Relaxed structures from a DFT study of a vacancy of Pb at the 180° domain wall on (110) in tetragonal PbTiO3

They can include metastable forms and reference structures, such as a clean host or a free molecule. Learned potentials proposed many of the starting structures, and made any amorphous part.

The defect with the wall at one place (O132Pb43Ti44, charge -2), relaxed in r2SCAN+rVV10:
219
Lattice="8.2658 5.5229 0 -8.2658 5.5229 0 -0.0016 2.7615 30.3827" pbc="T T T"
O -2.096 2.477 0.036
O 2.04 2.474 0.046
O -2.095 7.999 0.036
O 2.039 7.999 0.038
Pb -0.308 1.217 1.41
O -4.078 3.874 1.408
Ti -2.28 3.936 1.355
O 0.054 3.873 1.407
Ti 1.853 3.935 1.356
O 4.187 3.875 1.407
Pb -4.447 6.737 1.411
Pb -0.315 6.74 1.407
Pb 3.82 6.739 1.412
O 0.054 9.396 1.407
Ti -2.281 9.458 1.356
Ti 1.853 9.456 1.356
O -1.956 2.519 2.779
O 2.176 2.52 2.782
O -6.097 5.283 2.764
O -1.964 5.284 2.76
O 2.169 5.285 2.76
O 6.302 5.284 2.76
O -1.956 8.042 2.778
O 2.178 8.042 2.78
O 0.081 1.141 4.118
Pb -4.519 3.92 4.126
Pb -0.386 3.92 4.124
Pb 3.747 3.919 4.125
Ti -6.409 6.676 4.143
O -4.05 6.664 4.12
Ti -2.275 6.676 4.143
O 0.081 6.664 4.117
Ti 1.857 6.675 4.142
O 4.215 6.664 4.117
Ti 5.991 6.676 4.142
Pb -0.386 9.443 4.123
O -1.958 2.514 5.536
O 2.175 2.514 5.536
O -6.091 5.276 5.52
O -1.957 5.276 5.519
O 2.175 5.275 5.516
O 6.308 5.276 5.518
O -1.957 8.037 5.536
O 2.174 8.037 5.536
Pb -0.386 1.158 6.929
O -4.05 3.903 6.937
Ti -2.274 3.914 6.912
O 0.081 3.903 6.936
Ti 1.857 3.914 6.91
O 4.216 3.903 6.935
Pb -4.519 6.68 6.927
Pb -0.386 6.681 6.929
Pb 3.747 6.68 6.927
Ti -2.274 9.438 6.91
O 0.081 9.426 6.937
Ti 1.857 9.437 6.911
O -1.963 2.524 8.294
O 2.169 2.524 8.291
O -6.088 5.281 8.275
O -1.956 5.281 8.276
O 2.177 5.283 8.271
O 6.309 5.281 8.276
O -1.963 8.047 8.294
O 2.17 8.047 8.293
O 0.055 1.114 9.647
Pb -4.447 3.975 9.64
Pb -0.309 3.976 9.642
Pb 3.818 3.973 9.64
O -4.078 6.637 9.646
O 0.055 6.637 9.647
O 4.188 6.638 9.646
Pb -0.315 9.498 9.645
Ti -6.413 6.694 9.697
Ti -2.28 6.697 9.698
Ti 1.854 6.695 9.697
Ti 5.985 6.695 9.697
O -6.228 5.24 11.017
O -2.096 5.241 11.02
O 2.04 5.237 11.008
O 6.17 5.241 11.019
O -2.124 2.486 11.078
O 2.014 2.488 11.068
O -2.123 8.009 11.077
O 2.012 8.008 11.076
Ti -1.934 3.937 12.435
O -0.137 3.882 12.44
Ti 2.2 3.938 12.437
O 3.998 3.883 12.446
Ti -1.941 9.461 12.442
Ti 2.202 9.46 12.442
Pb -8.034 6.736 12.512
Pb -3.908 6.739 12.516
Pb 0.23 6.742 12.514
Pb 4.358 6.739 12.516
O -0.143 9.405 12.453
O 3.998 9.405 12.452
O 1.89 2.518 13.805
O -2.241 5.298 13.809
O 1.9 5.306 13.789
O 6.022 5.3 13.808
O -2.255 8.046 13.823
O 1.881 8.049 13.818
O 6.015 8.047 13.823
O 1.891 10.821 13.802
Pb 0.325 3.926 15.237
Ti -6.058 6.691 15.224
O -4.276 6.674 15.171
Ti -1.927 6.681 15.216
O -0.15 6.683 15.16
Ti 2.208 6.679 15.224
O 3.989 6.679 15.17
Ti 6.34 6.689 15.217
Pb -3.834 9.45 15.245
Pb 0.32 9.45 15.221
Pb 4.459 9.45 15.245
O -0.149 12.196 15.16
O 1.894 5.289 16.542
O -2.222 5.289 16.576
O -6.369 8.06 16.551
O -2.236 8.058 16.578
O 1.9 8.054 16.576
O 6.047 8.06 16.584
O -2.238 10.815 16.57
O 1.897 10.817 16.567
O -0.098 3.917 17.914
O -4.274 9.441 17.948
O -0.143 9.44 17.947
Ti -1.853 3.919 17.993
Ti 2.204 3.921 18.045
Pb -3.824 6.689 18.013
Pb 0.335 6.653 18.008
Pb 4.443 6.675 18.013
Ti -1.908 9.442 17.968
Ti 2.219 9.443 17.989
O 3.991 9.441 17.974
Pb 0.336 12.234 18.009
O -2.215 5.31 19.327
O 1.998 5.364 19.271
O -6.269 8.001 19.274
O -2.225 8.055 19.34
O 1.894 8.074 19.339
O 6.05 8.052 19.329
O -2.223 10.83 19.339
O 1.895 10.812 19.336
Ti -1.85 6.641 20.718
Ti 2.204 6.608 20.718
O -4.278 6.658 20.718
O -0.098 6.71 20.718
O 3.988 6.704 20.718
Ti 6.416 6.722 20.718
Ti -6.062 6.757 20.718
Pb -3.782 9.442 20.718
Pb 0.34 9.443 20.717
Pb 4.451 9.443 20.718
O -0.097 12.175 20.718
O -2.215 5.31 22.109
O -2.225 8.055 22.096
O 1.893 8.072 22.098
O 6.049 8.052 22.107
O -2.223 10.83 22.098
O 1.895 10.811 22.099
O 1.998 5.362 22.164
O -6.269 8 22.163
Ti -1.854 3.921 23.442
Ti 2.203 3.921 23.39
Pb -3.824 6.691 23.422
Pb 0.335 6.654 23.426
Pb 4.442 6.677 23.422
Ti 2.218 9.443 23.446
Pb 0.335 12.235 23.426
O -0.099 3.917 23.522
O -4.275 9.439 23.489
Ti -1.908 9.443 23.467
O -0.143 9.44 23.49
O 3.991 9.439 23.462
O -2.223 5.287 24.861
O 1.893 5.288 24.894
O -6.37 8.06 24.886
O -2.236 8.056 24.857
O 1.899 8.053 24.86
O 6.047 8.059 24.852
O -2.239 10.813 24.867
O 1.896 10.817 24.869
Pb 0.324 3.928 26.198
Ti -6.059 6.692 26.212
Ti -1.927 6.683 26.219
Ti 2.207 6.681 26.211
Ti 6.339 6.69 26.218
Pb -3.835 9.452 26.19
Pb 0.319 9.452 26.214
Pb 4.458 9.453 26.19
O -4.278 6.673 26.266
O -0.151 6.681 26.276
O 3.989 6.678 26.266
O -0.15 12.194 26.276
O -2.242 5.297 27.628
O 1.899 5.304 27.647
O -6.377 8.039 27.632
O -2.256 8.044 27.613
O 1.881 8.047 27.619
O 6.014 8.046 27.613
O -2.244 10.822 27.629
O 1.89 10.819 27.634
Pb -3.911 6.744 28.919
Pb 0.228 6.746 28.922
Pb 4.355 6.744 28.919
Pb 0.229 12.263 28.923
Ti -1.936 3.939 29.001
O -0.139 3.88 28.997
O -4.269 9.403 28.991
O -0.144 9.402 28.984
O 3.997 9.403 28.985
Ti -6.067 9.462 28.999
Ti -1.942 9.463 28.993
Ti 2.2 9.461 28.993
O -6.254 8.009 30.368
O -2.125 8.007 30.358
O 2.01 8.006 30.359
O 6.14 8.006 30.357

The defect with the wall at one place (O132Pb43Ti44, charge -2), relaxed in r2SCAN+rVV10:
219
Lattice="8.2658 5.5229 0 -8.2658 5.5229 0 -0.0016 2.7615 30.3827" pbc="T T T"
O -2.065 2.489 0.018
O 2.073 2.486 0.029
O -2.063 8.009 0.026
O 2.072 8.009 0.027
O -4.05 3.883 1.396
Ti -2.252 3.936 1.387
O 0.086 3.882 1.391
Ti 1.882 3.936 1.387
O 4.216 3.883 1.403
O 0.092 9.405 1.404
Ti -2.254 9.459 1.393
Ti 1.89 9.46 1.394
Pb -0.284 1.211 1.463
Pb -4.41 6.736 1.468
Pb -0.282 6.739 1.465
Pb 3.856 6.737 1.467
O -1.952 5.305 2.74
O -1.942 2.518 2.755
O 2.2 2.524 2.775
O -6.073 5.3 2.757
O 2.189 5.298 2.759
O 6.323 5.297 2.753
O -1.933 8.048 2.768
O 2.203 8.045 2.774
O 0.098 1.149 4.11
O -4.041 6.678 4.121
O 0.098 6.682 4.111
O 4.224 6.673 4.121
Pb -4.483 3.925 4.197
Pb -0.377 3.925 4.188
Pb 3.755 3.925 4.197
Ti -6.391 6.687 4.168
Ti -2.26 6.678 4.175
Ti 1.875 6.68 4.168
Ti 6.006 6.689 4.175
Pb -0.372 9.448 4.171
O -1.948 2.537 5.5
O 2.167 2.535 5.535
O -6.08 5.29 5.52
O -1.946 5.288 5.493
O 2.17 5.287 5.526
O 6.316 5.294 5.518
O -1.952 8.053 5.526
O 2.184 8.056 5.529
O -4.043 3.916 6.898
O 0.047 3.916 6.864
Ti 1.801 3.918 6.944
O 4.223 3.916 6.925
Ti -2.27 9.441 6.94
O 0.091 9.439 6.897
Ti 1.855 9.441 6.92
Pb -0.388 1.187 6.959
Ti -2.255 3.919 6.997
Pb -4.495 6.674 6.965
Pb -0.388 6.652 6.958
Pb 3.772 6.688 6.965
O -2.049 2.475 8.223
O -2.05 5.361 8.223
O 2.164 2.528 8.28
O -6.095 5.306 8.289
O 2.163 5.309 8.278
O 6.319 5.286 8.288
O -1.945 8.072 8.289
O 2.173 8.054 8.291
O 0.045 1.128 9.669
Pb -4.536 3.918 9.669
Pb 3.763 3.918 9.669
Ti -2.255 6.607 9.669
Ti 1.797 6.639 9.669
Ti -6.469 6.721 9.669
O -4.039 6.703 9.669
O 0.046 6.709 9.669
O 4.227 6.657 9.669
Ti 6.011 6.755 9.669
Pb -0.392 9.441 9.669
O -6.095 5.306 11.048
O -1.946 8.073 11.048
O 2.173 8.054 11.047
O -2.049 2.477 11.113
O 2.164 2.528 11.058
O 2.163 5.309 11.06
O 6.319 5.288 11.052
O -2.05 5.362 11.117
Ti -2.256 3.919 12.341
O -4.043 3.917 12.439
Ti 1.801 3.919 12.394
Pb -4.495 6.674 12.373
Pb -0.388 6.652 12.379
Pb 3.772 6.688 12.373
Pb 7.878 6.71 12.379
O -4.043 9.439 12.413
Ti -2.271 9.441 12.398
O 0.091 9.439 12.441
Ti 1.855 9.441 12.419
O 0.047 3.917 12.474
O -1.947 5.287 13.846
O 2.17 5.288 13.811
O -6.099 8.059 13.804
O -1.952 8.052 13.811
O 2.184 8.057 13.809
O 6.317 8.059 13.837
O -1.95 10.816 13.821
O 2.186 10.814 13.817
Pb 3.755 3.925 15.141
Pb 3.783 9.448 15.141
Pb -0.378 3.924 15.151
Ti -6.392 6.688 15.17
O -4.042 6.679 15.217
Ti -2.261 6.678 15.163
O 0.098 6.682 15.227
Ti 1.875 6.68 15.17
O 4.224 6.674 15.217
Ti 6.005 6.689 15.163
Pb -0.373 9.448 15.167
O 0.097 12.195 15.228
O -1.952 5.306 16.599
O 2.189 5.298 16.579
O -6.067 8.047 16.564
O -1.934 8.05 16.569
O 2.203 8.045 16.565
O 6.323 8.041 16.582
O -1.943 10.821 16.586
O 2.192 10.823 16.58
O 0.085 3.883 17.947
Pb -4.41 6.737 17.87
Pb -0.283 6.739 17.874
Pb 3.856 6.737 17.871
O -4.05 9.406 17.935
O 0.091 9.406 17.934
O 4.215 9.406 17.942
Ti -2.254 9.459 17.946
Ti 1.889 9.46 17.944
Pb -0.285 12.256 17.875
Ti -2.252 3.936 17.951
Ti 1.881 3.936 17.952
O -6.194 8.01 19.31
O -2.064 8.008 19.311
O 2.071 8.01 19.311
O 6.2 8.01 19.319
O -2.092 5.237 19.379
O 2.045 5.242 19.367
O -2.09 10.763 19.37
O 2.044 10.764 19.368
Pb 0.256 3.977 20.745
O -4.24 6.637 20.74
O -0.107 6.636 20.741
O 4.027 6.636 20.741
Ti -6.037 6.695 20.688
Ti -1.905 6.695 20.69
Ti 2.229 6.697 20.689
Ti 6.361 6.695 20.691
Pb -3.871 9.499 20.747
Pb 0.263 9.499 20.741
Pb 4.394 9.498 20.747
O -0.106 12.159 20.741
O -2.228 5.281 22.115
O 1.904 5.28 22.111
O -6.354 8.045 22.094
O -2.222 8.046 22.094
O 1.912 8.045 22.094
O 6.045 8.045 22.098
O -2.229 10.803 22.113
O 1.905 10.803 22.111
O -0.133 9.425 23.45
Ti -1.909 3.915 23.477
O -0.133 3.902 23.451
Ti 2.222 3.915 23.475
Pb -3.799 6.683 23.46
Pb 0.335 6.683 23.459
Pb 4.467 6.682 23.461
O -4.268 9.425 23.45
Ti -1.908 9.437 23.476
Ti 2.223 9.438 23.476
O 3.999 9.424 23.453
Pb 0.335 12.206 23.458
O -2.227 8.036 24.849
O -2.227 5.274 24.869
O 1.906 5.275 24.869
O -6.361 8.036 24.852
O 1.906 8.036 24.852
O 6.039 8.036 24.853
O -2.226 10.797 24.869
O 1.905 10.798 24.869
Ti -6.043 6.677 26.244
Ti -1.91 6.676 26.244
Ti 2.222 6.676 26.245
Ti 6.357 6.676 26.245
Pb 0.335 3.921 26.262
O -4.268 6.664 26.268
O -0.134 6.663 26.27
O 3.998 6.663 26.27
Pb -3.799 9.444 26.261
Pb 0.335 9.444 26.263
Pb 4.467 9.444 26.261
O -0.133 12.186 26.271
O -2.222 5.283 27.623
O 1.911 5.284 27.627
O -6.361 8.041 27.61
O -2.229 8.043 27.605
O 1.904 8.041 27.61
O 6.036 8.041 27.609
O -2.223 10.807 27.626
O 1.912 10.807 27.627
Ti -1.906 3.933 29.03
O -0.107 3.875 28.98
Pb -3.872 6.736 28.974
Pb 0.257 6.738 28.976
Pb 4.394 6.736 28.974
O -4.24 9.399 28.98
O -0.107 9.398 28.98
O 4.026 9.398 28.98
Ti -6.038 9.456 29.032
Ti -1.906 9.456 29.031
Ti 2.228 9.458 29.032
Pb 0.263 12.261 28.979
O -2.093 7.999 30.342
O -6.222 8.002 30.352
O 2.044 8.002 30.353
O 6.176 8.002 30.352

The defect with the wall at one place (O132Pb43Ti44, charge -2), relaxed in r2SCAN+rVV10:
219
Lattice="8.2658 5.5229 0 -8.2658 5.5229 0 -0.0016 2.7615 30.3827" pbc="T T T"
O -2.067 2.475 0.025
O 2.065 2.474 0.025
O -2.069 7.998 0.024
O 2.065 7.997 0.025
O -4.051 3.872 1.393
Ti -2.252 3.934 1.38
O 0.081 3.872 1.396
Ti 1.88 3.934 1.381
O 4.215 3.872 1.396
O 0.081 9.394 1.394
Ti -2.252 9.457 1.381
Ti 1.88 9.456 1.38
Pb -0.281 1.216 1.457
Pb -4.415 6.739 1.456
Pb -0.28 6.739 1.457
Pb 3.851 6.739 1.456
O -6.076 5.29 2.742
O -1.943 5.288 2.747
O 2.191 5.289 2.745
O 6.323 5.289 2.746
O -1.934 2.515 2.767
O 2.199 2.515 2.767
O -1.935 8.037 2.766
O 2.198 8.037 2.763
O 0.098 1.14 4.106
O -4.035 6.663 4.105
O 0.098 6.663 4.105
O 4.231 6.663 4.105
Pb -4.502 3.918 4.168
Pb -0.372 3.919 4.17
Pb 3.763 3.918 4.167
Ti -6.39 6.674 4.167
Ti -2.258 6.675 4.166
Ti 1.876 6.675 4.166
Ti 6.008 6.676 4.166
Pb -0.369 9.442 4.17
O -1.947 2.515 5.525
O 2.186 2.513 5.524
O -6.082 5.266 5.497
O -1.949 5.268 5.505
O 2.183 5.267 5.502
O 6.316 5.268 5.503
O -1.947 8.038 5.523
O 2.187 8.038 5.516
O -4.052 3.899 6.91
Ti -2.279 3.914 6.94
O 0.088 3.899 6.929
Ti 1.866 3.911 6.936
O 4.219 3.899 6.922
Ti -2.27 9.438 6.937
O 0.086 9.421 6.917
Ti 1.865 9.436 6.934
Pb -0.378 1.162 6.968
Pb -4.509 6.677 6.975
Pb -0.378 6.682 6.966
Pb 3.757 6.684 6.969
O -1.971 2.512 8.285
O 2.168 2.517 8.286
O -6.097 5.286 8.252
O -1.962 5.282 8.265
O 2.179 5.277 8.26
O 6.304 5.282 8.264
O -1.973 8.035 8.281
O 2.161 8.031 8.269
O 0.043 1.109 9.64
O -4.084 6.638 9.649
O 0.041 6.62 9.639
O 4.185 6.619 9.645
Pb -4.471 3.983 9.744
Pb -0.307 4 9.672
Pb 3.82 3.995 9.692
Ti -6.417 6.695 9.723
Ti -2.282 6.713 9.72
Ti 1.846 6.703 9.718
Ti 5.986 6.697 9.723
Pb -0.284 9.522 9.69
O -6.24 5.216 10.978
O -2.102 5.232 11.006
O 2.036 5.225 10.997
O 6.19 5.227 11.01
O 2.008 8.012 11.037
O -2.135 2.489 11.073
O 2.002 2.476 11.078
O -2.113 8.014 11.076
O -0.153 3.882 12.436
Ti -1.949 3.951 12.441
O -0.096 9.405 12.401
O 3.98 9.406 12.43
O 3.986 3.879 12.463
Ti 2.183 3.951 12.467
Pb -8.049 6.746 12.546
Pb -3.95 6.758 12.547
Ti -1.888 9.477 12.466
Ti 2.147 9.484 12.528
Pb 0.208 6.799 12.552
Pb 4.29 6.79 12.554
O 1.972 7.998 13.749
O 1.979 10.897 13.738
O 1.863 2.547 13.82
O -2.241 5.31 13.807
O 1.88 5.292 13.799
O 6.035 5.312 13.795
O -2.236 8.047 13.805
O 6.007 8.05 13.823
Pb -3.802 3.94 15.205
Pb 0.316 3.936 15.2
Ti -6.092 6.626 15.211
O -4.301 6.712 15.158
Ti -1.882 6.735 15.199
O -0.119 6.663 15.156
O 3.962 6.66 15.161
Ti 6.382 6.654 15.195
Ti 2.169 6.769 15.21
Pb -3.836 9.469 15.2
O -0.125 12.242 15.162
O -2.24 5.309 16.565
O 1.874 5.29 16.564
O 1.982 8.004 16.638
O -6.39 8.073 16.572
O -2.233 8.054 16.584
O 6.022 8.057 16.574
O -2.239 10.834 16.578
O 1.981 10.885 16.63
Ti -1.921 3.923 17.946
Ti 2.203 3.925 17.928
Pb -3.831 6.684 17.934
Pb 0.322 6.716 17.941
Pb 4.432 6.694 17.929
O -4.292 9.444 17.938
Ti -1.866 9.448 17.919
Ti 2.191 9.452 17.875
Pb 0.319 12.18 17.934
O -0.157 3.921 17.963
O -0.113 9.445 17.997
O 3.977 9.446 17.965
O -2.248 5.3 19.332
O 1.885 5.303 19.333
O -6.38 8.06 19.334
O -2.233 8.067 19.327
O 6.018 8.065 19.334
O -2.233 10.82 19.326
O 1.883 8.066 19.36
O 1.882 10.819 19.358
Pb 0.313 3.919 20.701
Ti -6.055 6.676 20.696
O -4.282 6.683 20.707
Ti -1.924 6.685 20.702
O -0.155 6.675 20.717
Ti 2.211 6.688 20.697
O 3.984 6.678 20.709
Ti 6.342 6.677 20.701
Pb -3.812 9.443 20.675
Pb 0.319 9.442 20.685
Pb 4.427 9.442 20.679
O -0.155 12.208 20.717
O -2.251 5.3 22.094
O 1.884 5.297 22.098
O -6.384 8.058 22.095
O -2.25 8.057 22.091
O 1.89 8.051 22.108
O 6.012 8.056 22.091
O -2.247 10.822 22.094
O 1.893 10.827 22.11
Ti -1.928 3.915 23.466
O -0.159 3.912 23.471
Ti 2.213 3.915 23.466
Pb -3.82 6.677 23.459
Pb 0.317 6.676 23.463
Pb 4.445 6.677 23.459
O -4.285 9.435 23.471
Ti -1.922 9.438 23.473
O -0.155 9.435 23.482
Ti 2.212 9.438 23.472
O 3.98 9.435 23.477
Pb 0.316 12.201 23.462
O -6.375 8.044 24.849
O -2.244 8.045 24.848
O 6.022 8.045 24.848
O -2.249 5.288 24.858
O 1.886 5.288 24.859
O 1.891 8.046 24.856
O -2.249 10.811 24.857
O 1.886 10.809 24.865
Pb 0.318 3.921 26.244
Ti -6.057 6.678 26.24
Ti -1.925 6.677 26.24
Ti 2.209 6.678 26.24
Ti 6.341 6.679 26.239
Pb -3.816 9.444 26.248
Pb 0.317 9.444 26.247
Pb 4.45 9.444 26.246
O -4.28 6.668 26.262
O -0.148 6.667 26.262
O 3.986 6.667 26.263
O -0.148 12.191 26.262
O -2.23 5.284 27.62
O 1.902 5.283 27.621
O -6.375 8.041 27.603
O -2.242 8.04 27.603
O 1.892 8.039 27.607
O 6.024 8.04 27.604
O -2.23 10.806 27.619
O 1.904 10.808 27.623
Ti -1.915 3.934 29.022
O -0.117 3.868 28.976
Pb -3.887 6.745 28.968
Pb 0.247 6.744 28.968
Pb 4.38 6.744 28.969
O -4.25 9.39 28.975
O -0.117 9.391 28.978
O 4.016 9.391 28.977
Ti -6.049 9.457 29.022
Ti -1.915 9.457 29.022
Ti 2.218 9.457 29.022
Pb 0.247 12.267 28.968
O -6.233 7.989 30.339
O -2.1 7.991 30.341
O 2.034 7.99 30.342
O 6.166 7.991 30.341

The defect with the wall at one place (O132Pb43Ti44, charge -2), relaxed in r2SCAN+rVV10:
219
Lattice="8.2658 5.5229 0 -8.2658 5.5229 0 -0.0016 2.7615 30.3827" pbc="T T T"
O -2.079 2.478 0.032
O 2.054 2.478 0.032
O -2.08 8.002 0.031
O 2.054 8 0.033
Pb -0.29 1.218 1.438
O -4.058 3.875 1.401
Ti -2.26 3.936 1.373
O 0.074 3.875 1.401
Ti 1.872 3.935 1.374
O 4.208 3.875 1.401
Pb -4.424 6.74 1.438
Pb -0.289 6.741 1.437
Pb 3.842 6.74 1.437
O 0.074 9.398 1.4
Ti -2.261 9.458 1.374
Ti 1.872 9.458 1.374
O -1.936 2.518 2.772
O 2.197 2.518 2.772
O -6.08 5.29 2.755
O -1.946 5.289 2.757
O 2.186 5.289 2.757
O 6.32 5.29 2.757
O -1.936 8.041 2.771
O 2.196 8.041 2.771
O 0.102 1.147 4.117
O -4.031 6.669 4.114
O 0.102 6.669 4.117
O 4.235 6.669 4.115
Pb -4.497 3.92 4.159
Pb -0.363 3.92 4.159
Pb 3.768 3.92 4.159
Ti -6.386 6.678 4.156
Ti -2.254 6.678 4.154
Ti 1.879 6.678 4.156
Ti 6.011 6.678 4.155
Pb -0.363 9.443 4.159
O -1.935 2.524 5.526
O 2.198 2.523 5.526
O -6.066 5.285 5.516
O -1.933 5.286 5.52
O 2.2 5.286 5.519
O 6.333 5.286 5.519
O -1.936 8.047 5.524
O 2.198 8.047 5.523
Pb -0.364 1.151 6.936
O -4.028 3.908 6.898
Ti -2.262 3.912 6.928
O 0.107 3.907 6.905
Ti 1.876 3.911 6.932
O 4.238 3.908 6.902
Pb -4.499 6.672 6.944
Pb -0.363 6.674 6.939
Pb 3.765 6.675 6.944
Ti -2.26 9.433 6.928
O 0.105 9.43 6.9
Ti 1.874 9.433 6.929
O -1.936 2.52 8.279
O 2.197 2.521 8.281
O -6.074 5.296 8.275
O -1.933 5.291 8.283
O 2.198 5.292 8.281
O 6.327 5.293 8.281
O -1.94 8.04 8.276
O 2.19 8.041 8.275
O 0.095 1.145 9.69
Pb -0.356 3.923 9.711
Pb 3.764 3.919 9.721
Ti -6.391 6.667 9.706
O -4.036 6.664 9.683
Ti -2.259 6.678 9.698
O 0.095 6.671 9.688
Ti 1.874 6.685 9.708
O 4.229 6.674 9.686
Ti 6.006 6.681 9.694
Pb -0.356 9.444 9.716
Pb -4.511 3.921 9.752
O -1.936 2.52 11.036
O 2.186 2.52 11.038
O -6.098 5.275 11.036
O -1.944 5.288 11.046
O 2.177 5.282 11.041
O 6.313 5.286 11.046
O -1.947 8.051 11.032
O 2.173 8.051 11.034
O -4.039 3.88 12.393
O 0.059 3.877 12.411
Pb 7.985 6.711 12.429
Pb -0.277 6.782 12.437
O -4.059 9.413 12.42
O 0.039 9.41 12.385
Ti -2.238 3.938 12.468
Ti 1.866 3.936 12.478
Pb -4.436 6.715 12.456
Pb 3.849 6.758 12.452
Ti -2.254 9.466 12.478
Ti 1.815 9.461 12.536
O 2.095 7.994 13.741
O -2.111 5.261 13.842
O 2.014 5.259 13.827
O -6.218 8.036 13.79
O -2.098 7.997 13.768
O 6.175 8.014 13.793
O -2.133 10.81 13.819
O 2.096 10.843 13.769
Pb -3.86 3.971 15.236
Pb 0.238 3.955 15.235
Ti -6.093 6.629 15.188
O -0.103 6.622 15.203
O 3.966 6.625 15.216
O -4.279 6.67 15.219
Ti -1.884 6.748 15.187
Ti 6.399 6.652 15.187
Ti 2.155 6.761 15.193
Pb -3.946 9.525 15.238
O -0.096 12.245 15.206
O -2.246 5.294 16.583
O 1.874 5.28 16.581
O -2.229 8.047 16.588
O 1.97 8.003 16.632
O -6.381 8.073 16.569
O 6.021 8.057 16.568
O -2.242 10.833 16.597
O 1.976 10.877 16.641
Ti -1.931 3.921 17.94
O -0.158 3.912 17.938
Ti 2.19 3.918 17.927
Pb -3.844 6.687 17.897
Pb 0.31 6.721 17.916
Pb 4.421 6.7 17.899
O -4.296 9.439 17.915
Ti -1.871 9.447 17.904
O 3.974 9.436 17.939
Ti 2.178 9.451 17.867
Pb 0.313 12.171 17.9
O -0.113 9.44 17.998
O -2.247 5.285 19.346
O 1.882 5.288 19.348
O -6.381 8.054 19.338
O -2.238 8.062 19.332
O 6.015 8.058 19.336
O -2.235 10.806 19.341
O 1.883 8.058 19.363
O 1.885 10.805 19.37
Pb 0.308 3.916 20.696
Ti -6.061 6.672 20.686
O -4.289 6.676 20.722
Ti -1.932 6.684 20.688
O -0.163 6.673 20.726
Ti 2.205 6.684 20.686
O 3.977 6.671 20.722
Ti 6.336 6.672 20.687
Pb -3.815 9.442 20.663
Pb 0.311 9.439 20.673
Pb 4.423 9.441 20.671
O -0.161 12.202 20.727
O -2.26 5.3 22.104
O 1.873 5.297 22.108
O 1.883 8.049 22.114
O -6.393 8.056 22.101
O -2.259 8.055 22.098
O 6.004 8.054 22.096
O -2.256 10.822 22.104
O 1.884 10.828 22.12
Pb -3.831 6.678 23.441
Pb 0.306 6.677 23.446
Pb 4.436 6.677 23.44
Pb 0.306 12.201 23.445
Ti -1.937 3.915 23.458
O -0.168 3.911 23.475
Ti 2.204 3.915 23.461
O -4.294 9.435 23.477
Ti -1.931 9.438 23.465
O -0.164 9.434 23.488
Ti 2.203 9.438 23.465
O 3.972 9.435 23.482
O -2.257 5.287 24.867
O 1.877 5.286 24.869
O -6.385 8.047 24.857
O -2.254 8.047 24.856
O 1.881 8.049 24.864
O 6.012 8.047 24.856
O -2.257 10.809 24.866
O 1.877 10.808 24.875
Pb 0.307 3.923 26.232
Ti -6.068 6.68 26.232
Ti -1.936 6.679 26.232
Ti 2.198 6.68 26.233
Ti 6.33 6.681 26.231
Pb -3.826 9.447 26.234
Pb 0.307 9.446 26.234
Pb 4.44 9.446 26.232
O -4.291 6.67 26.272
O -0.159 6.67 26.272
O 3.975 6.669 26.272
O -0.159 12.194 26.271
O -2.243 5.29 27.629
O 1.889 5.29 27.629
O -6.387 8.043 27.612
O -2.253 8.043 27.612
O 1.881 8.041 27.616
O 6.013 8.043 27.612
O -2.243 10.812 27.628
O 1.891 10.814 27.632
Ti -1.928 3.936 29.015
O -0.13 3.875 28.983
Pb -3.898 6.742 28.953
Pb 0.235 6.741 28.952
Pb 4.368 6.742 28.953
O -4.263 9.398 28.982
O -0.13 9.398 28.985
O 4.004 9.398 28.984
Ti -6.061 9.459 29.015
Ti -1.928 9.459 29.015
Ti 2.206 9.459 29.015
Pb 0.235 12.265 28.952
O -6.242 8 30.352
O -2.109 8.001 30.353
O 2.025 8.001 30.355
O 6.157 8.001 30.353
